Relaxed structures from a DFT study of the gas-phase reaction Hf(MeCp)2(CH3)2 + SiH3NHSiH3 → Hf(N(SiH3)2)(MeCp)(CH3)2 + MeCpH; second reactant: a molecular model of an imide bridge, surface modeled: silicon nitride, MeCpH: 1-methylcyclopentadiene

They can include metastable forms and fragments. Learned potentials proposed many of the starting structures.

A free molecule (8 C, 19 H, 1 Hf, 1 N and 2 Si atoms, singlet), relaxed in ωB97X-D3(BJ):
31
pbc="F F F"
Hf 0.14 -0.469 0.622
C -1.012 -2.286 1.203
H -0.97 -2.425 2.299
H -0.527 -3.173 0.749
H -2.074 -2.303 0.909
C 2.008 -0.738 1.807
H 2.58 -1.582 1.375
H 1.763 -1.017 2.849
H 2.684 0.132 1.849
C -0.964 2.176 -1.425
H -1.457 3.158 -1.504
H -1.523 1.471 -2.058
H 0.05 2.275 -1.839
C -0.931 1.718 0.008
C -1.921 0.945 0.671
H -2.822 0.539 0.209
C -1.536 0.779 2.03
H -2.088 0.221 2.785
C -0.297 1.435 2.211
H 0.282 1.479 3.133
C 0.081 2.002 0.963
H 0.999 2.559 0.766
Si -0.498 -1.472 -2.375
H -1.818 -1.371 -1.688
H -0.25 -2.907 -2.677
H -0.59 -0.736 -3.667
N 0.687 -0.787 -1.345
Si 2.161 -0.085 -1.861
H 2.599 0.879 -0.81
H 3.25 -1.081 -2.051
H 1.994 0.665 -3.137
